Relaxed point defects in Al2TiO5 (Cmcm)

Each is one defect in a periodic cell, named by the atoms that it adds and removes. Nearby atoms may have rearranged, and its site needn't be the most stable one. Unless it was free, the lattice is the bulk crystal's, which may come from another functional.

One interstitial Cl atom (Al24ClO60Ti12, charge +1), loosely relaxed in HSE06:
97
Lattice="3.5921 -9.347 0 8.9803 4.6735 0 3.5921 0 9.6707" pbc="T T T"
Al 3.533 -7.84 0.448
O 5.39 -7.455 0.53
Al 1.802 -3.386 0.534
Al 8.97 -3.358 0.522
Al 5.398 -3.326 0.52
Al 3.629 1.364 0.523
O 3.567 -2.878 0.645
O 7.195 -2.897 0.644
O 10.738 -2.874 0.596
Al 7.204 1.34 0.556
O 5.415 1.778 0.63
O 9.029 1.882 0.692
O 8.997 -5.083 1.132
O 5.379 -5.037 1.124
O 7.238 -0.395 1.145
O 10.735 -0.419 1.122
O 12.348 -4.944 1.202
O 3.672 -0.41 1.173
Cl 1.442 -0.317 1.533
O 3.596 -7.098 2.324
O 7.176 -7.125 2.354
Ti 5.387 -6.35 2.381
Ti 8.982 -6.393 2.41
O 5.405 -2.473 2.399
O 8.984 -2.465 2.424
Ti 7.204 -1.714 2.418
Ti 10.774 -1.721 2.412
O 7.183 2.171 2.427
Ti 3.635 -1.819 2.475
O 10.834 1.972 2.568
Ti 9.014 2.766 2.58
O 5.406 -5.105 3.708
O 8.974 -5.111 3.701
O 3.588 -0.468 3.715
O 10.81 -0.473 3.726
O 7.164 -0.436 3.718
O 12.527 -5.18 3.75
O 5.376 -7.621 4.149
O 10.799 -2.964 4.16
O 3.659 -2.95 4.228
O 7.196 -2.931 4.184
O 5.356 1.734 4.177
O 8.961 1.672 4.191
Al 7.161 -8.076 4.293
Al 5.435 -3.396 4.339
Al 8.994 -3.378 4.282
Al 12.576 -3.418 4.318
Al 10.832 1.246 4.313
Al 7.13 1.274 4.327
Al 5.381 -6.01 5.364
Al 8.971 -6.003 5.367
Al 10.79 -1.363 5.377
Al 3.597 -1.341 5.392
Al 7.202 -1.332 5.379
Al 8.977 3.328 5.438
O 7.173 -6.461 5.475
O 10.767 -6.474 5.478
O 5.407 -1.77 5.511
O 8.995 -1.78 5.453
O 12.58 -1.798 5.471
O 10.776 2.858 5.458
O 5.414 -4.287 5.985
O 8.985 -4.276 5.956
O 12.582 -4.287 5.978
O 3.57 0.395 5.975
O 7.173 0.391 5.989
O 10.796 0.371 5.979
Ti 7.175 -7.618 7.223
O 5.38 -6.899 7.237
O 8.973 -6.88 7.242
Ti 8.996 -2.967 7.224
Ti 12.568 -2.961 7.249
Ti 5.416 -2.943 7.239
O 3.58 -2.206 7.235
O 7.217 -2.226 7.24
O 10.775 -2.225 7.219
Ti 10.772 1.682 7.239
O 8.989 2.43 7.22
Ti 7.173 1.712 7.257
O 12.581 -4.254 8.536
O 5.344 -4.231 8.548
O 8.994 -4.232 8.533
O 7.206 -8.896 8.566
O 7.188 0.429 8.566
O 10.802 0.433 8.564
O 5.395 -1.736 8.917
O 7.15 -6.357 8.967
O 10.813 -6.399 8.977
O 8.991 -1.744 9.031
O 12.547 -1.747 8.978
O 10.793 2.93 9.009
Al 12.562 3.36 8.991
Al 12.595 -5.971 9.132
Al 8.998 -5.944 9.092
Al 7.204 -1.301 9.125
Al 10.778 -1.295 9.148
Al 14.317 -1.282 9.097

One interstitial Cl atom (Al24ClO60Ti12, atomic moments summing to 0.9 μB), loosely relaxed in HSE06:
97
Lattice="3.5921 -9.347 0 8.9803 4.6735 0 3.5921 0 9.6707" pbc="T T T"
Al 1.75 -3.357 0.507
Al 8.978 -3.359 0.522
Al 5.42 -3.284 0.474
O 3.586 -2.839 0.533
Al 7.174 1.327 0.528
Al 3.589 -8.039 0.579
O 7.207 -2.871 0.611
O 10.768 -2.899 0.645
Al 3.586 1.337 0.556
O 5.387 1.767 0.638
O 8.954 1.792 0.623
O 5.379 -7.538 0.683
O 8.977 -5.082 1.123
O 5.68 -5.041 1.107
O 3.575 -0.398 1.134
O 7.183 -0.397 1.122
O 10.408 -0.428 1.075
O 8.979 4.246 1.134
Cl 3.745 -4.822 2.139
O 7.2 -7.159 2.411
Ti 8.974 -6.384 2.411
O 8.969 -2.473 2.421
O 5.395 -2.429 2.374
Ti 3.597 -1.704 2.401
Ti 7.192 -1.693 2.408
Ti 10.767 -1.701 2.386
O 7.178 2.224 2.417
O 10.786 2.196 2.402
Ti 8.98 2.947 2.414
Ti 5.368 -6.473 2.535
O 12.55 -2.689 2.47
O 8.973 -5.09 3.701
O 12.562 -5.127 3.713
O 3.604 -0.432 3.708
O 7.18 -0.402 3.7
O 10.657 -0.427 3.72
O 5.691 -5.151 3.797
O 5.407 -7.625 4.178
O 3.609 -2.926 4.222
O 7.182 -2.885 4.187
O 10.75 -2.912 4.204
O 8.972 1.749 4.196
O 5.392 1.757 4.186
Al 7.214 -8.06 4.317
Al 5.419 -3.393 4.324
Al 8.966 -3.355 4.281
Al 12.541 -3.396 4.278
Al 7.182 1.319 4.297
Al 10.768 1.305 4.311
Al 5.428 -5.993 5.435
Al 8.979 -5.978 5.361
O 12.594 -1.762 5.439
Al 3.594 -1.339 5.377
Al 7.177 -1.302 5.366
Al 10.768 -1.332 5.373
Al 8.973 3.343 5.376
O 7.212 -6.474 5.53
O 10.762 -6.427 5.491
O 5.394 -1.757 5.497
O 8.96 -1.749 5.498
O 10.77 2.905 5.473
O 5.37 -4.258 5.991
O 8.952 -4.255 5.957
O 12.568 -4.271 5.954
O 3.598 0.396 5.98
O 7.171 0.422 5.969
O 10.786 0.404 5.97
O 5.396 -6.89 7.243
Ti 12.565 -2.962 7.23
Ti 8.969 -2.941 7.227
O 3.578 -2.211 7.239
O 10.777 -2.228 7.199
Ti 10.773 1.719 7.241
O 8.972 2.453 7.237
Ti 7.192 -7.641 7.269
O 8.979 -6.888 7.3
Ti 5.383 -2.929 7.256
O 7.179 -2.194 7.26
Ti 7.181 1.718 7.254
O 12.573 -4.255 8.528
O 5.415 -4.247 8.532
O 8.967 -4.241 8.53
O 10.784 0.431 8.534
O 7.177 -8.916 8.565
O 7.169 0.435 8.553
O 12.559 -1.768 8.944
O 10.782 -6.421 9.017
O 5.356 -1.734 8.99
O 9.002 -1.72 8.984
O 10.762 2.931 9
O 7.172 -6.401 9.063
Al 8.986 -5.982 9.104
Al 12.57 -5.978 9.127
Al 7.169 -1.297 9.108
Al 10.792 -1.287 9.12
Al 14.332 -1.303 9.114
Al 12.552 3.371 9.131

One interstitial Cl atom (Al24ClO60Ti12, charge -1), relaxed in HSE06:
97
Lattice="3.5921 -9.347 0 8.9803 4.6735 0 3.5921 0 9.6707" pbc="T T T"
Al 1.759 -3.372 0.509
Al 5.433 -3.376 0.501
Al 8.987 -3.355 0.544
Al 7.177 1.319 0.535
Al 3.592 -8.033 0.573
O 5.399 -7.578 0.636
O 3.598 -2.891 0.557
O 7.206 -2.869 0.614
O 10.768 -2.896 0.63
Al 3.594 1.306 0.56
O 5.391 1.758 0.639
O 8.957 1.791 0.623
O 5.756 -5.105 1.054
O 8.98 -5.09 1.117
O 3.596 -0.435 1.136
O 7.181 -0.403 1.125
O 10.414 -0.428 1.054
O 8.973 4.247 1.127
O 7.208 -7.17 2.413
Ti 8.959 -6.392 2.41
Ti 5.355 -6.309 2.413
Cl 3.597 -4.785 2.413
O 12.574 -2.658 2.413
O 5.399 -2.473 2.409
O 8.96 -2.484 2.412
Ti 3.601 -1.735 2.414
Ti 7.209 -1.708 2.411
Ti 10.814 -1.631 2.414
O 7.178 2.219 2.415
O 10.774 2.201 2.413
Ti 8.972 2.956 2.414
O 8.983 -5.091 3.695
O 12.569 -5.102 3.702
O 3.598 -0.43 3.695
O 7.18 -0.4 3.696
O 5.759 -5.107 3.774
O 10.418 -0.427 3.776
O 5.401 -7.578 4.193
O 7.198 -2.869 4.203
O 10.77 -2.897 4.191
O 5.389 1.759 4.192
O 8.959 1.79 4.207
Al 7.185 -8.039 4.275
Al 5.427 -3.376 4.316
Al 8.984 -3.355 4.269
Al 12.575 -3.361 4.252
O 3.595 -2.89 4.268
Al 7.177 1.318 4.298
Al 10.739 1.301 4.321
Al 5.432 -5.996 5.383
Al 8.981 -5.978 5.364
O 12.58 -1.728 5.431
Al 3.592 -1.318 5.378
Al 7.185 -1.299 5.363
Al 10.744 -1.325 5.384
Al 8.968 3.366 5.372
O 7.217 -6.454 5.539
O 10.761 -6.422 5.499
O 8.955 -1.766 5.537
O 5.4 -1.746 5.499
O 10.764 2.925 5.487
O 8.971 -4.255 5.947
O 12.566 -4.249 5.944
O 5.362 -4.258 5.976
O 3.592 0.413 5.962
O 7.185 0.417 5.964
O 10.809 0.413 5.982
O 5.395 -6.891 7.241
Ti 8.97 -2.952 7.237
Ti 12.567 -2.951 7.229
O 10.776 -2.226 7.205
Ti 10.777 1.728 7.247
O 8.985 2.452 7.227
Ti 7.193 -7.634 7.26
O 8.988 -6.907 7.29
Ti 5.385 -2.943 7.251
O 3.586 -2.199 7.252
O 7.173 -2.215 7.273
Ti 7.192 1.71 7.262
O 5.418 -4.256 8.521
O 8.963 -4.268 8.514
O 12.57 -4.249 8.527
O 7.191 0.406 8.55
O 10.776 0.43 8.538
O 7.178 -8.922 8.552
O 12.556 -1.763 8.938
O 10.811 -6.456 8.97
O 9.001 -1.751 8.991
O 5.369 -1.749 9.012
O 10.765 2.93 9.004
O 7.184 -6.403 9.063
Al 9.02 -6.001 9.116
Al 12.574 -5.974 9.125
Al 7.186 -1.328 9.118
Al 10.784 -1.296 9.126
Al 14.336 -1.317 9.114
Al 12.561 3.371 9.13

One interstitial C atom (Al24CO60Ti12, charge +2), loosely relaxed in r2SCAN:
97
Lattice="3.5921 -9.347 0 8.9803 4.6735 0 3.5921 0 9.6707" pbc="T T T"
Al 3.605 -8.042 0.539
Al 5.564 -3.402 0.546
Al 1.668 -3.27 0.51
Al 9.014 -3.336 0.544
O 5.376 -7.562 0.617
O 7.26 -2.85 0.609
Al 3.572 1.327 0.577
Al 7.127 1.329 0.553
O 8.92 1.745 0.611
O 10.79 -2.804 0.66
O 5.354 1.773 0.669
O 3.659 -3.623 0.897
O 5.838 -5.102 1.084
O 9.013 -5.059 1.136
O 3.585 -0.51 1.062
O 7.173 -0.394 1.135
O 8.944 4.249 1.111
O 11.049 -0.306 1.288
C 3.376 -4.78 1.466
O 1.824 -2.44 2.271
O 7.146 -7.158 2.429
Ti 8.933 -6.386 2.422
Ti 5.266 -6.272 2.372
O 8.975 -2.488 2.444
O 5.38 -2.445 2.356
Ti 7.175 -1.693 2.424
O 7.176 2.211 2.429
Ti 8.967 2.96 2.422
O 12.556 -2.652 2.471
Ti 3.594 -1.642 2.484
Ti 10.779 -1.925 2.577
O 5.343 -5.053 3.723
O 8.933 -5.076 3.716
O 12.627 -5.116 3.72
O 10.755 -0.482 3.735
O 3.58 -0.378 3.719
O 7.17 -0.402 3.708
O 5.378 -7.555 4.223
O 10.763 -2.991 4.206
O 3.576 -2.921 4.165
O 7.146 -2.901 4.205
O 9.016 1.736 4.168
O 5.379 1.769 4.194
Al 7.163 -7.961 4.265
Al 8.918 -3.376 4.329
Al 12.613 -3.398 4.307
Al 5.369 -3.345 4.319
Al 7.186 1.335 4.275
Al 10.782 1.269 4.344
O 10.789 -6.412 5.44
Al 5.37 -6.003 5.369
Al 8.974 -5.988 5.361
Al 3.586 -1.286 5.405
Al 7.173 -1.289 5.376
Al 10.755 -1.306 5.447
Al 9.01 3.348 5.382
O 7.176 -6.401 5.483
O 5.36 -1.757 5.493
O 8.974 -1.773 5.477
O 12.536 -1.766 5.501
O 10.808 2.91 5.494
O 5.367 -4.272 6.002
O 8.958 -4.266 5.984
O 12.572 -4.265 5.973
O 3.597 0.437 5.951
O 7.193 0.434 5.961
O 10.795 0.413 5.99
Ti 7.217 -7.618 7.225
O 5.393 -6.879 7.246
O 8.988 -6.845 7.225
Ti 12.551 -2.949 7.247
O 7.169 -2.14 7.242
Ti 7.207 1.801 7.204
O 9.003 2.506 7.191
Ti 5.384 -2.966 7.254
Ti 8.957 -2.974 7.262
O 3.618 -2.183 7.327
O 10.731 -2.186 7.309
Ti 10.764 1.741 7.279
O 7.202 -8.92 8.54
O 8.968 -4.271 8.55
O 7.187 0.514 8.536
O 5.381 -4.265 8.619
O 12.607 -4.224 8.555
O 10.672 0.416 8.551
O 10.818 -6.408 8.946
Al 7.195 -1.162 8.95
O 7.209 -6.386 9.027
O 12.595 -1.689 9.005
Al 14.386 -1.369 8.955
O 10.747 2.927 9.021
Al 9.049 -6.003 9.091
O 5.482 -1.797 9.1
O 8.871 -1.844 9.13
Al 10.771 -1.299 9.138
Al 12.541 3.373 9.119
Al 12.57 -5.95 9.154

One interstitial C atom (Al24CO60Ti12, charge +4), loosely relaxed in r2SCAN:
97
Lattice="3.5921 -9.347 0 8.9803 4.6735 0 3.5921 0 9.6707" pbc="T T T"
Al 3.556 -8.067 0.354
Al 1.78 -3.351 0.477
Al 5.408 -3.263 0.543
Al 7.154 1.32 0.525
Al 3.601 1.38 0.547
Al 8.996 -3.376 0.609
O 5.378 1.752 0.59
O 3.58 -2.887 0.674
O 7.188 -2.911 0.664
O 10.846 -2.939 0.747
O 8.968 1.798 0.658
O 5.31 -7.797 0.832
O 7.193 -0.394 1.137
O 10.736 -0.381 1.086
O 8.936 -5.112 1.152
O 3.292 -0.403 1.213
O 9.206 4.301 1.193
O 5.179 -5.07 1.282
O 7.217 -7.384 2.422
O 3.807 -6.441 2.416
Ti 8.884 -6.438 2.426
C 4.722 -5.526 2.405
O 5.392 -2.465 2.422
O 8.997 -2.447 2.412
Ti 3.581 -1.887 2.41
Ti 7.223 -1.684 2.426
Ti 10.747 -1.628 2.416
Ti 1.826 0.478 2.429
O 7.14 2.191 2.408
O 10.744 2.152 2.423
Ti 8.909 2.809 2.41
O 5.193 -5.071 3.527
O 12.826 -4.995 3.572
O 3.288 -0.4 3.615
O 8.952 -5.104 3.717
O 7.217 -0.392 3.726
O 10.72 -0.374 3.722
O 5.323 -7.765 4.045
O 10.841 -2.932 4.085
O 3.579 -2.882 4.161
O 7.2 -2.912 4.177
O 5.393 1.753 4.247
O 8.952 1.829 4.18
Al 7.214 -7.973 4.272
Al 9.002 -3.371 4.27
Al 5.414 -3.266 4.267
Al 7.159 1.321 4.333
Al 10.747 1.337 4.335
Al 12.535 -3.381 4.481
O 7.098 -6.43 5.392
Al 5.344 -5.955 5.398
Al 8.972 -5.976 5.366
O 5.372 -1.715 5.428
Al 3.551 -1.313 5.407
Al 7.209 -1.311 5.374
Al 10.781 -1.286 5.396
O 10.781 -6.411 5.486
O 9.019 -1.782 5.468
O 12.586 -1.784 5.478
O 10.754 2.909 5.509
Al 8.978 3.332 5.481
O 5.386 -4.235 5.836
O 3.601 0.424 5.889
O 8.987 -4.258 5.991
O 12.527 -4.3 6.013
O 7.21 0.416 5.997
O 10.78 0.428 5.973
Ti 7.162 -7.634 7.18
O 8.936 -6.835 7.218
Ti 5.396 -2.948 7.2
Ti 8.986 -2.935 7.242
O 3.598 -2.196 7.23
O 7.185 -2.173 7.226
O 5.39 -6.858 7.25
Ti 12.563 -2.961 7.338
O 10.785 -2.187 7.286
Ti 7.157 1.718 7.259
Ti 10.767 1.719 7.286
O 8.945 2.48 7.311
O 7.145 -8.975 8.471
O 5.419 -4.264 8.479
O 10.82 0.411 8.547
O 12.586 -4.267 8.585
O 8.964 -4.208 8.634
O 7.15 0.443 8.597
O 7.209 -6.471 9.027
Al 8.934 -5.923 9.031
O 5.384 -1.786 8.985
O 10.788 2.935 9.045
O 10.665 -6.421 9.113
O 12.604 -1.783 9.061
O 8.955 -1.704 9.068
Al 7.15 -1.287 9.084
Al 10.789 -1.31 9.148
Al 14.375 -1.299 9.111
Al 12.584 3.334 9.066
Al 12.552 -5.996 9.157

One interstitial C atom (Al24CO60Ti12), loosely relaxed in r2SCAN:
97
Lattice="3.5921 -9.347 0 8.9803 4.6735 0 3.5921 0 9.6707" pbc="T T T"
Al 3.658 -8.119 0.498
Al 8.955 -3.356 0.547
Al 1.816 -3.296 0.539
Al 5.391 -3.317 0.499
Al 7.175 1.317 0.543
O 5.375 -7.54 0.592
O 3.609 -2.862 0.607
O 7.178 -2.898 0.592
O 10.802 -2.929 0.617
Al 3.56 1.375 0.618
O 8.988 1.709 0.635
O 5.383 1.766 0.626
O 8.991 -5.076 1.121
O 5.438 -5.039 1.052
O 3.583 -0.386 1.135
O 7.176 -0.408 1.116
O 8.972 4.187 1.087
O 11.001 -0.324 1.292
O 7.181 -7.13 2.412
Ti 8.924 -6.406 2.416
Ti 4.957 -6.13 2.412
C 2.943 -5.097 2.416
O 12.616 -2.912 2.411
O 5.398 -2.469 2.407
O 8.926 -2.522 2.416
Ti 10.887 -2.086 2.41
Ti 3.613 -1.705 2.412
Ti 7.183 -1.71 2.417
O 7.176 2.174 2.411
O 10.79 2.217 2.411
Ti 8.961 2.912 2.41
O 11.004 -0.326 3.546
O 12.579 -5.163 3.733
O 8.98 -5.074 3.702
O 3.589 -0.388 3.692
O 7.165 -0.408 3.706
O 5.433 -5.036 3.782
Al 7.155 -7.974 4.202
O 5.377 -7.541 4.231
O 3.613 -2.868 4.22
O 7.172 -2.893 4.238
O 10.806 -2.931 4.205
O 8.992 1.705 4.186
O 5.381 1.771 4.198
Al 8.953 -3.352 4.279
Al 12.64 -3.449 4.309
Al 5.392 -3.32 4.344
Al 7.175 1.319 4.29
Al 10.798 1.376 4.292
Al 5.408 -5.987 5.389
Al 8.991 -5.971 5.357
O 9.018 -1.722 5.427
Al 3.598 -1.273 5.359
Al 7.195 -1.296 5.379
Al 10.817 -1.336 5.426
Al 8.977 3.323 5.399
O 7.2 -6.387 5.504
O 10.78 -6.429 5.465
O 12.582 -1.751 5.49
O 5.387 -1.725 5.516
O 10.784 2.929 5.476
O 9.005 -4.234 5.948
O 3.579 0.448 5.93
O 10.775 0.406 5.893
O 5.375 -4.255 6.023
O 12.585 -4.279 5.976
O 7.191 0.422 5.968
Ti 7.211 -7.611 7.218
Ti 8.982 -2.933 7.24
O 7.196 -2.178 7.229
O 10.798 -2.184 7.249
Ti 10.779 1.71 7.237
O 8.995 2.464 7.221
O 5.394 -6.862 7.262
O 8.994 -6.855 7.25
Ti 12.588 -2.956 7.251
Ti 5.397 -2.935 7.273
O 3.59 -2.202 7.268
Ti 7.188 1.73 7.266
O 7.196 -8.95 8.507
O 8.961 -4.239 8.502
O 12.595 -4.249 8.541
O 10.791 0.407 8.515
O 5.385 -4.257 8.615
O 7.173 0.448 8.562
O 7.191 -6.422 9.006
O 10.796 -6.387 8.995
O 5.393 -1.739 9.019
O 8.989 -1.715 8.999
O 10.773 2.904 9.012
Al 9.001 -5.984 9.102
Al 12.578 -5.981 9.147
O 12.608 -1.731 9.062
Al 7.197 -1.269 9.139
Al 10.792 -1.307 9.129
Al 14.407 -1.333 9.057
Al 12.563 3.335 9.09

One interstitial C atom (Al24CO60Ti12, charge +1, atomic moments summing to 0.7 μB), loosely relaxed in r2SCAN:
97
Lattice="3.5921 -9.347 0 8.9803 4.6735 0 3.5921 0 9.6707" pbc="T T T"
Al 3.598 -8.05 0.535
Al 5.544 -3.385 0.532
Al 9.001 -3.352 0.539
Al 1.713 -3.314 0.541
O 5.366 -7.542 0.62
O 10.774 -2.852 0.626
O 7.25 -2.839 0.596
Al 3.559 1.334 0.609
Al 7.137 1.331 0.556
O 8.944 1.723 0.624
O 5.357 1.767 0.647
O 3.677 -3.577 0.945
O 5.885 -5.066 1.065
O 9 -5.072 1.128
O 3.578 -0.515 1.071
O 7.18 -0.392 1.136
O 8.963 4.236 1.113
O 11.111 -0.393 1.235
C 3.461 -4.824 1.49
Ti 5.134 -6.158 2.317
O 1.814 -2.471 2.31
O 7.167 -7.179 2.416
Ti 8.915 -6.4 2.419
O 12.507 -2.655 2.442
O 8.961 -2.515 2.437
O 5.402 -2.428 2.378
Ti 7.185 -1.693 2.427
O 7.174 2.201 2.424
Ti 8.965 2.946 2.425
Ti 3.602 -1.68 2.473
Ti 10.765 -1.89 2.56
O 8.935 -5.082 3.715
O 12.611 -5.114 3.716
O 10.741 -0.462 3.739
O 3.573 -0.389 3.701
O 7.183 -0.395 3.712
O 5.369 -5.026 3.752
Al 7.139 -7.961 4.233
O 5.355 -7.543 4.202
O 10.756 -2.966 4.235
O 3.584 -2.91 4.188
O 7.156 -2.89 4.22
O 9.009 1.744 4.181
O 5.376 1.764 4.201
Al 8.926 -3.378 4.32
Al 12.599 -3.39 4.298
Al 5.381 -3.337 4.337
Al 7.181 1.339 4.282
Al 10.783 1.276 4.335
Al 5.372 -5.995 5.345
O 10.788 -6.406 5.446
Al 8.966 -5.993 5.36
Al 3.588 -1.283 5.387
Al 7.175 -1.284 5.378
Al 10.755 -1.309 5.433
Al 9.006 3.356 5.384
O 7.169 -6.409 5.48
O 8.97 -1.759 5.491
O 5.364 -1.745 5.496
O 12.539 -1.749 5.511
O 10.805 2.916 5.495
O 3.577 0.434 5.936
O 5.379 -4.27 6.021
O 8.952 -4.264 5.978
O 12.573 -4.258 5.968
O 7.193 0.436 5.968
O 10.792 0.417 5.991
Ti 7.209 -7.622 7.222
O 8.989 -6.846 7.208
Ti 12.557 -2.94 7.247
Ti 7.202 1.804 7.213
O 9.006 2.508 7.203
O 5.391 -6.888 7.258
Ti 5.389 -2.97 7.27
Ti 8.955 -2.965 7.253
O 3.623 -2.192 7.336
O 10.731 -2.185 7.312
O 7.168 -2.132 7.251
Ti 10.771 1.742 7.277
O 7.226 -8.941 8.533
O 8.94 -4.264 8.537
O 12.591 -4.232 8.545
O 7.165 0.519 8.55
O 5.387 -4.27 8.62
O 10.682 0.42 8.551
O 10.811 -6.402 8.935
O 7.211 -6.417 8.981
O 12.597 -1.684 9.004
Al 14.397 -1.373 8.995
Al 7.191 -1.159 8.962
O 10.762 2.925 9.031
Al 9.039 -5.995 9.093
Al 12.57 -5.959 9.149
O 5.492 -1.815 9.125
O 8.875 -1.825 9.125
Al 10.778 -1.296 9.136
Al 12.565 3.356 9.127

One interstitial C atom (Al24CO60Ti12, charge +3, atomic moments summing to 0.9 μB), loosely relaxed in r2SCAN:
97
Lattice="3.5921 -9.347 0 8.9803 4.6735 0 3.5921 0 9.6707" pbc="T T T"
Al 3.555 -8.058 0.317
Al 1.778 -3.35 0.487
Al 7.173 1.327 0.538
Al 3.619 1.375 0.502
O 5.333 -7.714 0.608
Al 8.992 -3.377 0.618
Al 5.386 -3.277 0.556
O 5.393 1.756 0.61
O 3.569 -2.887 0.672
O 7.176 -2.922 0.677
O 10.844 -2.932 0.75
O 8.977 1.812 0.653
O 7.189 -0.398 1.138
O 10.752 -0.389 1.095
O 8.941 -5.112 1.161
O 3.33 -0.375 1.172
O 9.186 4.342 1.173
O 5.159 -5.088 1.296
Ti 5.419 -8.695 2.412
O 7.178 -7.344 2.42
O 3.857 -6.535 2.414
Ti 8.884 -6.45 2.426
C 4.726 -5.567 2.41
O 5.362 -2.458 2.423
O 8.992 -2.444 2.41
Ti 3.54 -1.809 2.41
Ti 7.199 -1.697 2.423
Ti 10.751 -1.655 2.417
O 10.743 2.142 2.423
O 7.169 2.213 2.41
Ti 8.947 2.891 2.416
O 5.165 -5.091 3.526
O 12.771 -4.991 3.641
O 3.33 -0.376 3.642
O 8.952 -5.109 3.716
O 7.213 -0.403 3.718
O 10.742 -0.387 3.719
O 10.836 -2.936 4.08
O 5.331 -7.707 4.231
O 3.575 -2.88 4.163
O 7.19 -2.93 4.165
O 5.4 1.754 4.225
O 8.965 1.823 4.176
Al 7.217 -7.975 4.298
Al 8.998 -3.38 4.274
Al 5.396 -3.28 4.262
Al 7.175 1.322 4.308
Al 10.751 1.333 4.322
Al 12.528 -3.38 4.519
O 7.138 -6.418 5.422
Al 5.338 -6.024 5.365
Al 8.986 -5.982 5.369
O 5.379 -1.737 5.428
Al 3.559 -1.303 5.39
Al 7.21 -1.316 5.375
Al 10.759 -1.278 5.404
Al 8.982 3.351 5.44
O 10.786 -6.419 5.472
O 9.011 -1.8 5.461
O 12.539 -1.772 5.511
O 10.76 2.922 5.506
O 5.38 -4.273 5.828
O 3.646 0.422 5.911
O 9.004 -4.27 5.995
O 7.214 0.414 5.973
O 10.753 0.436 5.968
O 12.486 -4.299 6.053
Ti 7.167 -7.62 7.181
O 5.371 -6.873 7.239
O 8.958 -6.866 7.234
Ti 5.389 -2.972 7.187
O 3.6 -2.206 7.224
O 7.188 -2.208 7.22
Ti 7.178 1.721 7.242
Ti 8.979 -2.984 7.276
Ti 12.55 -2.954 7.348
O 10.758 -2.193 7.311
Ti 10.766 1.729 7.282
O 8.963 2.488 7.291
O 7.108 -8.978 8.45
O 5.389 -4.261 8.488
O 12.603 -4.254 8.605
O 7.213 0.431 8.553
O 10.81 0.417 8.55
O 8.962 -4.266 8.658
O 7.168 -6.452 8.991
O 5.385 -1.775 8.97
O 10.79 2.934 9.042
O 10.726 -6.409 9.082
Al 8.945 -6.016 9.113
O 12.59 -1.777 9.075
O 8.948 -1.731 9.077
Al 7.149 -1.286 9.098
Al 10.772 -1.307 9.149
Al 14.36 -1.295 9.108
Al 12.587 3.342 9.07
Al 12.568 -5.985 9.154

One interstitial C atom (Al24CO60Ti12, charge +4), loosely relaxed in HSE06:
97
Lattice="3.5921 -9.347 0 8.9803 4.6735 0 3.5921 0 9.6707" pbc="T T T"
Al 3.556 -8.072 0.356
Al 1.78 -3.35 0.473
Al 5.407 -3.263 0.54
Al 7.157 1.32 0.521
Al 3.605 1.378 0.549
Al 8.995 -3.378 0.612
O 5.382 1.759 0.591
O 3.578 -2.878 0.683
O 7.187 -2.904 0.673
O 8.97 1.805 0.664
O 10.849 -2.932 0.759
O 5.307 -7.802 0.858
O 7.189 -0.393 1.137
O 10.726 -0.377 1.087
O 8.938 -5.114 1.154
O 3.283 -0.401 1.219
O 9.217 4.297 1.193
O 5.175 -5.059 1.289
O 7.236 -7.38 2.423
O 3.798 -6.4 2.417
Ti 8.889 -6.43 2.426
C 4.714 -5.508 2.406
O 5.386 -2.437 2.424
O 8.992 -2.418 2.411
Ti 3.577 -1.877 2.41
Ti 7.218 -1.668 2.426
Ti 10.74 -1.61 2.416
Ti 1.828 0.482 2.43
O 7.148 2.217 2.406
O 10.743 2.169 2.424
Ti 8.912 2.823 2.405
O 5.192 -5.062 3.522
O 12.838 -4.992 3.559
O 3.279 -0.396 3.609
O 8.954 -5.106 3.714
O 7.216 -0.39 3.725
O 10.714 -0.372 3.72
O 5.322 -7.765 4.023
O 10.843 -2.925 4.075
O 3.577 -2.87 4.152
O 7.199 -2.905 4.17
O 5.399 1.76 4.245
O 8.953 1.844 4.173
Al 7.219 -7.974 4.27
Al 9.001 -3.374 4.269
Al 5.413 -3.266 4.269
Al 7.162 1.323 4.338
Al 10.746 1.338 4.338
Al 12.535 -3.386 4.478
O 7.096 -6.44 5.395
Al 5.344 -5.955 5.392
Al 8.976 -5.975 5.365
O 5.371 -1.724 5.434
Al 3.551 -1.311 5.406
Al 7.209 -1.311 5.372
Al 10.781 -1.286 5.391
O 10.784 -6.416 5.496
O 9.02 -1.791 5.473
O 12.588 -1.794 5.483
O 10.755 2.903 5.517
Al 8.98 3.333 5.485
O 5.384 -4.238 5.839
O 3.6 0.425 5.892
O 8.986 -4.258 5.993
O 12.53 -4.299 6.011
O 7.208 0.416 6.002
O 10.778 0.426 5.974
Ti 7.162 -7.645 7.179
O 8.936 -6.856 7.217
Ti 5.396 -2.963 7.201
Ti 8.986 -2.948 7.239
O 3.599 -2.222 7.23
O 7.185 -2.2 7.223
O 5.391 -6.883 7.253
Ti 12.564 -2.973 7.342
O 10.785 -2.212 7.287
Ti 7.157 1.705 7.26
Ti 10.768 1.705 7.287
O 8.946 2.456 7.312
O 7.15 -8.973 8.47
O 5.417 -4.267 8.476
O 10.816 0.409 8.544
O 12.586 -4.266 8.584
O 8.964 -4.21 8.63
O 7.152 0.443 8.596
O 7.211 -6.478 9.024
Al 8.934 -5.921 9.035
O 5.385 -1.791 8.975
O 10.792 2.928 9.036
O 10.662 -6.432 9.112
O 12.604 -1.791 9.057
O 8.953 -1.714 9.062
Al 7.148 -1.286 9.086
Al 14.374 -1.3 9.116
Al 12.586 3.334 9.064
Al 12.556 -5.995 9.159
Al 10.787 -1.312 9.151
